Relaxed point defects in Al5Sb3Te3 (Cm)

Each is one defect in a periodic cell, named by the atoms that it adds and removes. Nearby atoms may have rearranged, and its site needn't be the most stable one. Unless it was free, the lattice is the bulk crystal's, which may come from another functional.

One Te vacancy (Al25Sb15Te14, charge +2), relaxed in r2SCAN+rVV10:
54
Lattice="7.4257 2.1401 8.3365 1.9504 8.5603 -8.3502 -9.3762 10.7003 0.0137" pbc="T T T"
Al -1.433 10.659 -6.909
Te 0.179 8.549 -6.73
Al -5.015 17.103 -5.712
Sb -3.498 14.971 -5.246
Al 0.914 8.509 -4.174
Al 0.886 12.876 -4.184
Sb 2.391 10.703 -3.934
Sb 2.451 6.4 -3.827
Sb -6.932 12.85 -3.811
Al -2.419 19.238 -2.851
Al -2.438 6.403 -2.757
Al -2.482 10.715 -2.797
Al -2.496 14.976 -2.817
Te -0.933 8.586 -2.28
Te -0.943 12.833 -2.271
Te -0.926 17.087 -2.271
Te -0.895 4.28 -2.239
Al 3.837 10.697 -1.753
Al 3.334 6.387 -1.292
Al -6.013 12.844 -1.272
Al 3.337 15.011 -1.297
Al -6.024 8.57 -1.2
Sb -4.437 6.427 -1.021
Sb 5.002 8.475 -1.044
Sb -4.439 10.705 -1.021
Sb 4.994 12.92 -1.031
Sb -4.436 14.976 -1.023
Te 1.319 2.234 0.264
Te 1.341 6.709 0.297
Te 1.325 14.783 0.274
Te 1.303 19.24 0.315
Al -3.434 6.417 1.425
Al 6 8.574 1.414
Al -3.45 10.691 1.433
Al -3.422 14.967 1.416
Te -1.822 4.276 1.627
Te -1.822 8.565 1.627
Te -1.821 12.811 1.635
Te -1.81 17.107 1.629
Al 2.441 2.13 2.56
Al 2.392 6.38 2.612
Al 2.367 15.013 2.607
Sb 3.936 4.269 3.089
Sb 3.993 8.465 3.122
Sb -5.462 10.684 3.113
Sb 3.944 12.903 3.082
Al 2.619 10.673 3.258
Al 8.339 6.417 4.153
Al -1.059 8.513 4.157
Al -1.053 12.886 4.163
Sb 0.498 6.415 4.516
Sb 0.383 10.697 4.608
Al 4.998 4.304 5.498
Te -2.885 12.841 6.079

One Te vacancy (Al25Sb15Te14, charge -2), relaxed in r2SCAN+rVV10:
54
Lattice="7.4257 2.1401 8.3365 1.9504 8.5603 -8.3502 -9.3762 10.7003 0.0137" pbc="T T T"
Te 0.008 8.539 -6.393
Al -5.124 17.144 -5.655
Sb -3.522 15.022 -5.254
Sb -3.474 10.706 -5.163
Al 0.982 4.28 -4.147
Al 0.963 12.82 -4.127
Sb 2.229 6.598 -3.821
Sb 2.183 10.494 -3.779
Sb -6.877 12.826 -3.836
Al -0.12 8.565 -3.617
Al -1.938 6.619 -2.909
Al -1.976 10.506 -2.906
Al -2.45 15.011 -2.848
Al -2.478 19.27 -2.84
Te -0.903 4.173 -2.3
Te -0.906 12.942 -2.269
Te -0.93 17.154 -2.281
Al 3.34 6.416 -1.374
Al -5.824 8.556 -1.28
Al 3.328 10.712 -1.347
Al -5.869 12.755 -1.3
Al 3.564 15.07 -1.345
Sb -4.115 6.482 -1.171
Sb -4.157 10.657 -1.163
Sb 4.939 8.568 -1.069
Sb 4.975 12.817 -1.072
Sb -4.414 14.993 -1.063
Te 1.423 2.108 0.234
Te 1.503 15.095 0.217
Te 1.464 19.302 0.233
Te 1.338 6.472 0.256
Te 1.352 10.74 0.314
Al -3.438 6.424 1.397
Al 5.888 8.558 1.409
Al -3.448 10.685 1.388
Al 5.895 12.804 1.418
Al -3.502 14.961 1.434
Te -1.852 4.26 1.686
Te -1.811 8.561 1.662
Te -1.843 12.847 1.669
Te -1.872 17.088 1.669
Al 2.42 6.438 2.593
Al 2.483 10.682 2.632
Al 2.472 14.963 2.599
Al 2.252 2.052 2.684
Sb 3.822 4.214 3.095
Sb -5.47 10.691 3.095
Sb 3.965 8.525 3.189
Al -0.994 8.563 4.194
Al -0.997 12.831 4.195
Sb 0.539 6.419 4.512
Sb 0.546 10.696 4.537
Al 4.959 4.248 5.476
Te -2.883 12.819 6.08

One Te vacancy (Al25Sb15Te14, charge -3, atomic moments summing to 0.4 μB), loosely relaxed in r2SCAN+rVV10:
54
Lattice="7.4257 2.1401 8.3365 1.9504 8.5603 -8.3502 -9.3762 10.7003 0.0137" pbc="T T T"
Al -1.528 10.653 -6.89
Te -0.017 8.54 -6.296
Al -5.098 17.12 -5.66
Sb -3.504 15 -5.269
Sb -3.497 10.701 -5.159
Al 0.994 4.334 -4.147
Al 0.973 12.778 -4.125
Sb 2.285 6.629 -3.839
Sb 2.267 10.489 -3.822
Sb -6.893 12.853 -3.827
Al -0.09 8.56 -3.445
Al -2.031 6.732 -2.895
Al -2.048 10.374 -2.875
Al -2.439 14.969 -2.86
Al -2.474 19.271 -2.845
Te -0.928 4.243 -2.334
Te -0.942 12.867 -2.308
Te -0.934 17.139 -2.311
Al 3.362 6.423 -1.387
Al 3.354 10.716 -1.379
Al -5.849 8.557 -1.276
Al -5.895 12.777 -1.281
Al 3.521 15.044 -1.33
Sb -4.18 6.456 -1.157
Sb 4.964 8.574 -1.051
Sb -4.207 10.674 -1.148
Sb 4.992 12.818 -1.055
Sb -4.394 14.996 -1.061
Te 1.342 6.444 0.231
Te 1.453 15.051 0.224
Te 1.449 19.288 0.238
Te 1.413 2.123 0.256
Te 1.358 10.718 0.267
Al -3.428 6.392 1.387
Al 5.891 8.575 1.441
Al -3.457 10.689 1.391
Al -3.438 15.007 1.424
Te -1.82 8.553 1.638
Te -1.818 17.136 1.646
Te -1.829 4.238 1.676
Te -1.832 12.846 1.663
Al 2.407 6.424 2.578
Al 2.474 10.681 2.594
Al 2.454 14.956 2.598
Al 2.311 2.125 2.685
Sb 3.899 4.253 3.082
Sb -5.472 10.699 3.093
Sb 3.924 8.514 3.175
Al -0.99 8.556 4.17
Al -0.993 12.841 4.191
Sb 0.522 6.399 4.509
Sb 0.543 10.697 4.519
Al 4.98 4.286 5.486
Te -2.88 12.827 6.073

One Sb vacancy (Al25Sb14Te15, charge +3), relaxed in r2SCAN+rVV10:
54
Lattice="7.4257 2.1401 8.3365 1.9504 8.5603 -8.3502 -9.3762 10.7003 0.0137" pbc="T T T"
Te -6.074 17.599 -8.017
Al -1.505 10.73 -6.937
Te 0.099 8.578 -6.725
Al -5.043 17.145 -5.645
Sb -3.576 14.965 -5.234
Al 0.919 8.562 -4.196
Al 0.93 13.041 -4.166
Sb 2.36 6.322 -3.838
Sb 2.385 10.792 -3.84
Al -2.359 15.037 -2.895
Al -2.399 10.709 -2.831
Al -2.522 19.26 -2.761
Te -0.957 4.277 -2.31
Te -0.923 8.546 -2.281
Te -0.908 12.869 -2.277
Te -0.893 17.21 -2.29
Al -5.933 12.901 -1.47
Al 3.473 6.297 -1.394
Al 3.348 10.696 -1.322
Al 3.305 15.008 -1.324
Sb -4.399 10.769 -1.087
Sb -4.272 14.945 -1.087
Sb -4.414 6.391 -1.007
Sb 4.877 8.528 -1.021
Sb 4.897 12.858 -1.045
Al -5.802 8.595 -0.789
Te 1.478 2.755 0.319
Te 1.468 5.723 0.338
Te 1.299 10.418 0.282
Te 1.293 15.043 0.265
Al 6.011 8.491 1.378
Al -3.466 10.722 1.406
Al -3.371 14.92 1.428
Al -3.465 6.45 1.489
Te -1.789 12.756 1.641
Te -1.755 17.065 1.57
Te -1.869 4.319 1.669
Te -1.87 8.612 1.678
Al 2.858 10.666 2.236
Al 2.309 14.958 2.618
Al 2.477 2.201 2.783
Al 2.421 6.326 2.811
Sb 3.985 8.465 3.076
Sb -5.46 10.713 3.14
Sb 3.914 12.885 3.114
Sb 4.047 4.272 3.194
Al -1.059 16.924 4.13
Al -1.042 9.247 4.163
Al -1.054 12.159 4.18
Sb 0.391 6.782 4.505
Sb 0.364 14.635 4.474
Al 4.96 8.58 5.523
Al 4.996 4.219 5.619
Te -2.871 12.767 6.111

One Sb vacancy (Al25Sb14Te15, charge -3), relaxed in r2SCAN+rVV10:
54
Lattice="7.4257 2.1401 8.3365 1.9504 8.5603 -8.3502 -9.3762 10.7003 0.0137" pbc="T T T"
Te -5.799 17.299 -7.692
Al -1.507 10.699 -6.895
Te 0.111 8.564 -6.704
Al -4.679 17.864 -5.291
Sb -3.508 10.746 -5.156
Sb -3.55 15.195 -5.183
Al 1.006 12.748 -4.185
Al 0.92 8.564 -4.139
Sb 2.576 10.621 -3.936
Sb 2.463 6.443 -3.812
Sb -6.924 12.842 -3.811
Al -2.696 18.886 -3.757
Al -2.404 14.954 -2.825
Al -2.515 10.73 -2.686
Te -0.951 4.228 -2.325
Te -0.972 8.551 -2.268
Te -0.865 12.809 -2.272
Te -0.963 17.154 -2.346
Al 3.391 6.461 -1.277
Sb 5.095 8.527 -1.302
Al 3.416 10.615 -1.346
Al -5.99 12.835 -1.259
Al 3.42 14.977 -1.292
Al -5.946 8.64 -1.179
Sb 4.98 12.807 -1.051
Sb -4.391 6.435 -1.02
Sb -4.39 14.988 -1.037
Sb -4.376 10.75 -0.779
Te 1.385 2.232 0.315
Te 1.353 6.49 0.303
Te 1.418 10.745 0.307
Te 1.395 15.06 0.301
Al 5.929 8.561 1.244
Al -3.456 6.489 1.503
Al -3.45 14.965 1.46
Te -1.861 12.819 1.631
Te -1.833 17.126 1.625
Te -1.86 4.296 1.66
Te -1.952 8.669 1.695
Al -3.934 10.966 2.042
Al 2.758 1.399 2.441
Al 2.456 6.286 2.615
Al 2.431 10.693 2.68
Al 2.459 15.108 2.66
Sb 3.842 4.032 3.048
Sb 3.953 8.502 3.033
Al 8.379 6.443 4.142
Al -1.027 8.521 4.155
Al -1.048 12.849 4.153
Sb 0.524 6.389 4.517
Sb 0.492 10.697 4.592
Al 4.951 4.193 5.433
Al 4.959 8.533 5.481
Te -3.077 12.62 5.815

One Sb vacancy (Al25Sb14Te15, charge +1), relaxed in r2SCAN+rVV10:
54
Lattice="7.4257 2.1401 8.3365 1.9504 8.5603 -8.3502 -9.3762 10.7003 0.0137" pbc="T T T"
Al -1.492 10.708 -6.84
Al -5.163 16.832 -5.722
Sb -3.394 14.975 -5.222
Sb -3.466 10.708 -5.075
Al 0.875 8.556 -4.22
Al 0.888 12.874 -4.138
Sb 2.421 6.433 -3.802
Sb 2.39 10.703 -3.795
Sb -6.879 12.846 -3.789
Al -2.431 19.215 -3.518
Al -2.421 15.001 -2.767
Al -2.496 10.71 -2.585
Te -0.963 17.217 -2.363
Te -0.913 4.254 -2.299
Te -0.918 8.534 -2.258
Te -0.914 12.866 -2.19
Sb 5.092 8.549 -1.383
Al 3.415 6.466 -1.285
Al -5.919 8.564 -1.261
Al 3.453 10.67 -1.286
Al 3.396 14.97 -1.263
Al -5.935 12.828 -1.247
Sb -4.369 6.399 -1.07
Sb 4.978 12.838 -0.985
Sb -4.412 15 -1.023
Sb -4.42 10.698 -0.676
Te 1.317 2.015 0.237
Te 1.371 6.407 0.278
Te 1.421 10.705 0.285
Te 1.366 15.014 0.326
Te 1.387 19.365 0.311
Al 5.996 8.527 1.177
Al -3.36 6.451 1.387
Al -3.389 14.94 1.415
Te 7.553 10.703 1.582
Te -1.781 17.079 1.601
Te -1.803 4.281 1.665
Te -1.886 8.66 1.705
Te -1.919 12.725 1.701
Al -3.712 10.668 2.057
Al 2.106 2.565 2.541
Al 2.444 6.448 2.61
Al 2.472 10.711 2.632
Al 2.455 14.968 2.647
Sb 4.022 8.561 2.971
Sb 3.987 4.295 3.118
Al 8.357 6.391 4.136
Al -0.965 8.54 4.194
Al -0.972 12.853 4.168
Sb 0.544 6.402 4.539
Sb 0.551 10.704 4.54
Al 4.994 8.545 5.435
Al 4.974 4.237 5.569
Te -2.946 12.719 5.935

One Sb vacancy (Al25Sb14Te15, charge -1), relaxed in r2SCAN+rVV10:
54
Lattice="7.4257 2.1401 8.3365 1.9504 8.5603 -8.3502 -9.3762 10.7003 0.0137" pbc="T T T"
Al -1.525 10.719 -6.845
Te 0.079 8.57 -6.67
Al -4.946 13.063 -5.673
Al -5.013 17.894 -5.739
Sb -3.58 15.403 -5.251
Sb -3.521 10.8 -5.093
Al 0.926 12.811 -4.181
Al 0.823 8.553 -4.099
Sb 2.454 6.484 -3.871
Sb 2.422 10.644 -3.86
Sb -6.862 12.886 -3.783
Al -2.238 19.232 -3.454
Al -2.443 15.05 -2.872
Al -2.561 10.736 -2.587
Te -0.941 4.252 -2.37
Te -0.942 12.883 -2.267
Te -0.869 17.157 -2.304
Te -1.033 8.532 -2.218
Al 3.446 6.453 -1.353
Sb 5.147 8.545 -1.411
Al 3.458 10.648 -1.358
Al 3.411 14.946 -1.27
Al -5.985 8.596 -1.219
Al -5.989 12.832 -1.204
Sb -4.41 6.414 -1.047
Sb 5.011 12.814 -1.025
Sb -4.38 14.979 -1.043
Sb -4.445 10.709 -0.622
Te 1.415 6.448 0.245
Te 1.317 2.219 0.306
Te 1.447 10.706 0.256
Te 1.393 14.962 0.339
Te 1.353 19.238 0.349
Al 5.969 8.526 1.186
Al -3.471 6.514 1.461
Al -3.471 14.892 1.461
Te -1.848 17.047 1.613
Te -1.887 4.333 1.658
Te -1.858 8.645 1.711
Te -1.885 12.738 1.702
Al -3.664 10.675 2.181
Al 2.36 1.435 2.568
Al 2.469 6.195 2.587
Al 2.477 10.706 2.62
Sb 3.958 8.456 2.955
Sb 3.843 3.879 3.078
Al -0.985 17.144 4.127
Al -0.929 8.516 4.192
Al -0.939 12.877 4.169
Sb 0.56 6.355 4.521
Sb 0.565 10.705 4.539
Al 4.927 8.525 5.427
Al 4.98 4.192 5.459
Te -2.834 12.777 6.024

One Sb vacancy (Al25Sb14Te15, charge -2, atomic moments summing to 0.4 μB), relaxed in r2SCAN+rVV10:
54
Lattice="7.4257 2.1401 8.3365 1.9504 8.5603 -8.3502 -9.3762 10.7003 0.0137" pbc="T T T"
Al -1.503 10.695 -6.868
Te 0.104 8.55 -6.667
Al -4.708 17.979 -5.888
Al -4.934 13.007 -5.678
Sb -3.578 15.32 -5.247
Sb -3.507 10.761 -5.136
Al 0.926 12.813 -4.162
Al -8.334 15.058 -4.235
Al 0.891 8.544 -4.105
Sb 2.607 6.532 -3.954
Sb 2.451 10.667 -3.861
Sb -6.888 12.865 -3.825
Al -2.27 19.255 -3.332
Al -2.437 15.042 -2.869
Al -2.568 10.718 -2.635
Te -0.883 4.292 -2.384
Te -0.951 12.86 -2.268
Te -0.993 8.541 -2.24
Te -0.86 17.131 -2.239
Al 3.454 6.455 -1.373
Al -5.982 8.61 -1.29
Sb 5.142 8.552 -1.326
Al 3.466 10.657 -1.349
Al -5.979 12.8 -1.255
Al 3.412 14.961 -1.284
Sb -4.387 14.97 -1.055
Sb -4.405 6.423 -1.046
Sb 5.022 12.833 -1.039
Sb -4.432 10.691 -0.7
Te 1.422 6.475 0.238
Te 1.439 10.728 0.248
Te 1.359 2.254 0.299
Te 1.398 14.964 0.329
Te 1.408 19.272 0.343
Al 5.963 8.519 1.242
Al -3.473 6.455 1.473
Al -3.496 14.877 1.459
Te -1.853 17.036 1.614
Te -1.857 4.295 1.66
Te -1.982 8.652 1.749
Te -2.129 12.608 1.782
Al -4.07 10.463 2.311
Al 2.433 1.534 2.579
Al 2.459 6.246 2.595
Al 2.456 10.701 2.613
Sb 3.951 8.48 2.996
Sb 3.839 3.97 3.105
Al -0.991 8.521 4.193
Al -1.013 12.869 4.157
Sb 0.536 6.38 4.512
Sb 0.519 10.703 4.499
Al 5.016 4.227 5.467
Al 4.949 8.538 5.451
Te -2.825 12.821 6.101

One Sb vacancy (Al25Sb14Te15, charge -4, atomic moments summing to 0.4 μB), loosely relaxed in r2SCAN+rVV10:
54
Lattice="7.4257 2.1401 8.3365 1.9504 8.5603 -8.3502 -9.3762 10.7003 0.0137" pbc="T T T"
Te -5.881 17.214 -7.801
Al -1.503 10.683 -6.908
Te 0.117 8.551 -6.694
Al -4.561 17.86 -5.504
Sb -3.511 10.727 -5.182
Sb -3.56 15.163 -5.212
Al 0.978 4.33 -4.178
Al 1.002 12.738 -4.165
Al 0.959 8.546 -4.136
Sb 2.541 6.445 -3.879
Sb 2.588 10.624 -3.921
Sb -6.922 12.843 -3.81
Al -2.811 19.05 -3.778
Al -2.424 14.983 -2.841
Al -2.524 10.717 -2.717
Te -1.009 17.178 -2.362
Te -0.924 4.275 -2.295
Te -0.952 8.56 -2.274
Te -0.896 12.815 -2.285
Al 3.41 6.468 -1.314
Sb 5.101 8.549 -1.273
Al 3.417 10.624 -1.334
Al -5.988 12.821 -1.251
Al 3.414 14.981 -1.297
Al -5.981 8.641 -1.223
Sb 4.987 12.819 -1.062
Sb -4.401 6.443 -1.02
Sb -4.392 14.984 -1.034
Sb -4.375 10.728 -0.82
Te 1.387 6.49 0.298
Te 1.406 10.747 0.303
Te 1.385 15.023 0.292
Te 1.449 2.21 0.4
Al 5.922 8.551 1.273
Al -3.453 6.465 1.5
Al -3.452 14.944 1.47
Te -1.843 17.114 1.647
Te -1.853 4.273 1.669
Te -1.958 8.643 1.689
Te -1.917 12.782 1.671
Al -4.079 10.837 2.051
Al 2.862 1.393 2.551
Al 2.464 6.288 2.63
Al 2.455 15.086 2.65
Al 2.413 10.687 2.674
Sb 3.866 4.062 3.094
Sb 3.945 8.509 3.06
Al -1.071 8.524 4.161
Al -1.078 12.869 4.172
Sb 0.504 6.396 4.513
Sb 0.462 10.698 4.56
Al 5.006 4.227 5.466
Al 4.966 8.549 5.502
Te -2.979 12.743 5.965

One Al vacancy (Al24Sb15Te15, charge -3), relaxed in r2SCAN+rVV10:
54
Lattice="7.4257 2.1401 8.3365 1.9504 8.5603 -8.3502 -9.3762 10.7003 0.0137" pbc="T T T"
Al -4.902 17.288 -5.706
Sb -3.511 15.01 -5.211
Al 0.941 8.553 -4.195
Al 0.958 12.797 -4.165
Sb 2.487 6.434 -3.825
Sb 2.495 10.669 -3.825
Al -2.478 10.69 -2.797
Al -2.398 15.022 -2.81
Te -0.932 4.313 -2.29
Te -0.931 8.556 -2.287
Te -0.933 12.804 -2.295
Te -0.986 17.118 -2.311
Al 3.471 6.561 -1.258
Al -6.021 8.577 -1.29
Sb 5.22 8.558 -1.26
Al -6 12.864 -1.279
Al 3.389 14.954 -1.298
Al 3.466 10.548 -1.248
Sb 4.969 12.809 -1.073
Sb -4.41 15.002 -1.055
Sb -4.419 6.423 -1.03
Sb -4.424 10.708 -0.996
Te 1.383 2.137 0.331
Te 1.385 6.434 0.277
Te 1.381 10.74 0.284
Te 1.361 15.015 0.289
Te 1.369 19.261 0.32
Al 5.834 8.545 1.294
Al 5.921 12.817 1.4
Al -3.456 14.962 1.424
Al -3.452 6.431 1.452
Te -1.848 8.565 1.643
Al -3.583 10.689 1.555
Te 7.515 10.676 1.626
Te -1.859 12.813 1.646
Te -1.865 17.124 1.649
Te -1.843 4.265 1.655
Al 2.543 1.966 2.636
Al 2.428 6.38 2.623
Al 2.44 15.005 2.621
Al 2.371 10.681 2.652
Sb 3.922 4.242 3.122
Sb 3.91 8.551 3.106
Sb 3.912 12.825 3.117
Sb -5.303 10.687 3.519
Al 8.367 6.45 4.15
Al -1.118 8.521 4.23
Al -1.109 12.884 4.222
Sb 0.494 6.417 4.505
Sb 0.423 10.701 4.522
Sb 0.502 14.988 4.499
Al 5.038 4.235 5.519
Al 4.959 8.565 5.511
Te -2.903 12.863 6.052

One interstitial Te atom (Al25Sb15Te16, charge -2), loosely relaxed in r2SCAN+rVV10:
56
Lattice="7.4257 2.1401 8.3365 1.9504 8.5603 -8.3502 -9.3762 10.7003 0.0137" pbc="T T T"
Al -1.465 10.689 -6.917
Al -5.153 17.554 -5.917
Sb -3.565 15.181 -5.282
Sb -3.453 10.733 -5.2
Al 0.975 8.524 -4.176
Al 0.982 12.774 -4.172
Sb 2.491 6.391 -3.813
Sb 2.517 10.665 -3.798
Sb -6.867 12.818 -3.83
Al -2.313 15.001 -2.981
Al -2.403 6.45 -2.823
Al -2.472 10.689 -2.764
Al -2.312 19.213 -2.554
Te -0.927 4.299 -2.334
Te -0.887 8.592 -2.272
Te -0.898 12.814 -2.32
Te -0.759 17.036 -2.245
Al -5.949 8.477 -1.293
Al 3.476 10.582 -1.268
Al -5.942 12.847 -1.269
Al 3.436 14.923 -1.268
Sb -4.17 14.908 -1.167
Al 3.131 5.939 -1.145
Sb 5.023 12.774 -1.064
Sb -4.333 6.367 -1.045
Sb 4.902 8.308 -1.033
Sb -4.431 10.669 -0.944
Te 1.801 3.742 -0.115
Te 1.46 18.514 0.189
Te 1.424 10.918 0.255
Te 1.433 14.753 0.33
Te 1.386 7.134 0.444
Te -7.784 11.184 0.929
Al -3.384 14.933 1.344
Al 5.847 8.481 1.415
Al -3.46 6.403 1.463
Al -3.449 10.694 1.542
Te -1.791 4.269 1.643
Te -1.834 17.092 1.647
Te -1.83 8.555 1.652
Te 7.444 10.618 1.665
Te -1.781 12.802 1.661
Al 2.461 10.74 2.592
Al 2.508 15.05 2.645
Al 2.514 2.094 2.67
Al 2.429 6.423 2.672
Sb 3.982 4.27 3.046
Sb 3.907 8.572 3.165
Sb -5.271 10.725 3.408
Al -0.942 8.554 4.157
Al -0.98 12.836 4.191
Al -0.972 17.103 4.156
Sb 0.565 10.704 4.499
Sb 0.523 6.376 4.557
Al 5.013 4.267 5.483
Te -2.769 12.895 6.154

One interstitial Te atom (Al25Sb15Te16, charge -1, atomic moments summing to 0.5 μB), loosely relaxed in r2SCAN+rVV10:
56
Lattice="7.4257 2.1401 8.3365 1.9504 8.5603 -8.3502 -9.3762 10.7003 0.0137" pbc="T T T"
Al -1.473 10.703 -6.913
Al -4.875 12.914 -5.673
Al -5.026 17.388 -5.739
Sb -3.437 10.738 -5.171
Sb -3.467 15.138 -5.241
Al 0.974 8.535 -4.183
Al 0.963 12.781 -4.167
Sb 2.523 10.675 -3.88
Sb 2.464 6.371 -3.771
Al -2.298 15.055 -2.909
Al -2.376 6.505 -2.847
Al -2.467 10.72 -2.724
Al -2.336 19.336 -2.541
Te -0.919 4.341 -2.364
Te -0.863 8.627 -2.259
Te -0.898 12.859 -2.281
Te -0.787 17.127 -2.264
Al -5.838 12.866 -1.406
Al 3.483 10.586 -1.324
Al 3.504 14.932 -1.337
Al 2.998 5.771 -1.113
Sb -4.29 6.37 -1.056
Sb 4.867 8.305 -1.067
Sb 5.033 12.771 -1.067
Sb -4.184 14.942 -1.117
Sb -4.456 10.64 -0.927
Te 1.743 3.405 -0.057
Te 1.463 11.056 0.258
Te 1.475 14.973 0.292
Te 1.484 18.348 0.284
Te 1.39 7.092 0.434
Te -7.825 10.786 0.941
Al -3.399 6.428 1.441
Al 5.809 8.519 1.369
Al -3.426 14.942 1.409
Te -1.789 4.276 1.643
Te -1.803 8.594 1.631
Al -3.453 10.714 1.555
Te -1.885 17.109 1.613
Te 7.426 10.636 1.664
Te -1.791 12.831 1.671
Al 2.446 2.049 2.476
Al 2.46 10.76 2.618
Al 2.438 6.423 2.684
Sb 3.924 4.233 3.072
Sb 3.901 8.587 3.154
Sb -5.277 10.784 3.412
Al -0.959 8.573 4.149
Al -1.004 17.123 4.099
Al -0.99 12.854 4.202
Sb 0.552 14.991 4.441
Sb 0.502 6.391 4.54
Sb 0.544 10.718 4.519
Al 5.014 4.31 5.481
Te -2.748 12.977 6.184
Al 1.469 10.575 7.059

One interstitial Sb atom (Al25Sb16Te15, charge +1), loosely relaxed in r2SCAN+rVV10:
56
Lattice="7.4257 2.1401 8.3365 1.9504 8.5603 -8.3502 -9.3762 10.7003 0.0137" pbc="T T T"
Te 0.069 8.563 -6.689
Al -5.079 17.127 -5.667
Sb -3.609 14.958 -5.181
Al 0.854 8.557 -4.159
Al 0.846 12.821 -4.207
Sb 2.361 6.417 -3.796
Sb 2.378 10.696 -3.818
Sb -7.018 12.847 -3.728
Al -2.482 6.403 -2.752
Al -2.587 10.677 -2.842
Al -2.557 15.033 -2.804
Al -2.527 19.295 -2.801
Te -1.078 12.832 -2.403
Te -1.008 8.587 -2.272
Te -1 4.249 -2.206
Te -1.019 17.147 -2.244
Al 3.315 6.414 -1.278
Al 3.314 10.644 -1.302
Al 3.337 15.028 -1.334
Al -6.065 8.542 -1.236
Al -6.058 12.865 -1.21
Sb -4.449 6.429 -1.002
Sb 4.907 8.54 -1.022
Sb -4.513 10.689 -1.045
Sb 4.806 12.832 -0.992
Sb -4.479 14.996 -1.003
Te 1.279 2.229 0.331
Te 1.297 6.445 0.328
Te 1.423 15.736 0.323
Te 1.277 19.436 0.328
Te 1.346 10.078 0.399
Te 0.539 12.896 0.842
Al 5.87 8.588 1.449
Al -3.514 10.59 1.39
Al 5.883 12.822 1.431
Al -3.482 15.063 1.428
Al -3.551 6.344 1.486
Te -1.884 4.249 1.612
Te -1.932 8.464 1.675
Te -1.88 17.173 1.684
Sb -2.114 12.814 1.925
Al 2.376 2.138 2.645
Al 2.374 6.41 2.68
Al 2.279 14.936 2.689
Al 2.361 10.634 2.765
Sb 3.888 4.273 3.127
Sb -5.499 10.696 3.13
Sb 3.837 12.812 3.07
Sb 3.909 8.525 3.19
Al 8.259 6.414 4.215
Al -1.134 8.549 4.2
Al -1.111 12.836 4.363
Sb 0.397 6.411 4.522
Sb 0.399 10.669 4.593
Al 4.851 4.275 5.569
Te -3 12.858 6.232

One interstitial Sb atom (Al25Sb16Te15, charge +3), relaxed in r2SCAN+rVV10:
56
Lattice="7.4257 2.1401 8.3365 1.9504 8.5603 -8.3502 -9.3762 10.7003 0.0137" pbc="T T T"
Te -6.073 17.334 -8.029
Te -0.107 12.811 -6.575
Al -5.018 17.084 -5.666
Sb -3.522 14.934 -5.212
Al 0.858 8.511 -4.168
Al 0.909 12.816 -4.066
Sb 2.391 6.384 -3.842
Sb 2.392 10.633 -3.795
Al -2.461 10.68 -2.826
Al -2.487 14.948 -2.793
Al -2.413 19.187 -2.754
Al -2.47 6.403 -2.747
Te -0.977 4.221 -2.267
Te -0.956 8.543 -2.251
Te -0.966 12.805 -2.198
Te -0.923 17.051 -2.194
Al 3.431 6.42 -1.38
Al -5.943 12.767 -1.37
Al -6.003 8.554 -1.307
Al 3.384 10.636 -1.288
Al 3.324 14.959 -1.239
Sb 4.889 12.811 -1.063
Sb 4.986 8.534 -1.034
Sb -4.392 10.651 -1.037
Sb -4.469 14.944 -1.003
Te 1.397 1.609 0.32
Te 1.392 6.86 0.323
Te 1.366 10.431 0.318
Te 1.287 14.942 0.309
Sb 0.865 4.229 1.357
Al -3.527 6.536 1.406
Al 5.957 8.483 1.423
Al -3.428 10.695 1.423
Al 5.838 12.669 1.379
Al -3.398 14.94 1.417
Te 7.532 10.647 1.627
Te -1.808 12.804 1.617
Te -1.798 17.073 1.633
Te -1.835 8.55 1.668
Al 2.392 14.949 2.619
Al 2.398 10.66 2.689
Al 2.469 1.978 2.8
Al 2.472 6.499 2.794
Sb 3.917 4.246 3.05
Sb 3.882 12.813 3.115
Sb 4.004 8.596 3.164
Sb -5.37 10.58 3.186
Al 8.309 6.373 4.167
Al -1.082 8.533 4.216
Al -1.057 12.81 4.156
Sb 0.445 10.668 4.533
Sb 0.465 14.946 4.501
Sb 0.465 6.416 4.568
Al 4.898 4.231 5.525
Te -2.912 12.828 6.054
Sb 2.95 8.533 7.305

One interstitial Sb atom (Al25Sb16Te15, charge -1), loosely relaxed in r2SCAN+rVV10:
56
Lattice="7.4257 2.1401 8.3365 1.9504 8.5603 -8.3502 -9.3762 10.7003 0.0137" pbc="T T T"
Te -0.003 12.737 -6.698
Al -5.025 17.078 -5.64
Sb -3.529 14.918 -5.194
Al 0.901 8.504 -4.177
Al 0.92 12.787 -4.207
Sb 2.42 6.378 -3.755
Sb 2.43 10.642 -3.828
Al -2.482 10.701 -2.836
Al -2.447 14.93 -2.795
Al -2.441 19.216 -2.752
Te -0.982 4.225 -2.317
Te -0.98 8.559 -2.306
Te -0.912 12.801 -2.292
Te -0.909 17.063 -2.274
Al 3.388 10.637 -1.282
Al -5.937 12.822 -1.307
Al 3.371 14.919 -1.349
Al 3.164 6.344 -1.11
Sb 4.922 8.447 -1.052
Sb 4.969 12.779 -1.079
Sb -4.422 10.649 -1.042
Sb -4.406 14.991 -1.044
Te 1.417 1.899 0.313
Sb 1.304 5.049 0.301
Te 1.458 7.997 0.332
Te 1.471 11.362 0.314
Te 1.369 15.224 0.259
Te 1.361 19.31 0.34
Al -3.517 6.352 1.424
Al 5.896 8.499 1.411
Al -3.481 10.652 1.435
Al 5.822 12.751 1.429
Al -3.464 14.924 1.431
Te -1.915 8.491 1.634
Te 7.49 10.651 1.637
Te -1.853 12.78 1.644
Te -1.843 17.074 1.634
Al 2.325 6.322 2.395
Al 2.399 10.577 2.604
Al 2.385 14.934 2.606
Al 2.468 2.091 2.693
Sb 3.934 4.255 3.138
Sb 3.894 8.427 3.107
Sb 3.838 12.765 3.132
Sb -5.431 10.64 3.183
Al -1.046 8.477 4.149
Al 8.326 6.393 4.155
Al -1.031 12.778 4.172
Sb 0.509 6.359 4.439
Sb 0.472 10.62 4.505
Sb 0.469 14.942 4.515
Al 4.989 4.185 5.513
Al 4.948 8.54 5.501
Te -2.833 12.776 6.116
Al 1.408 10.646 7.059
Sb 2.991 8.502 7.282
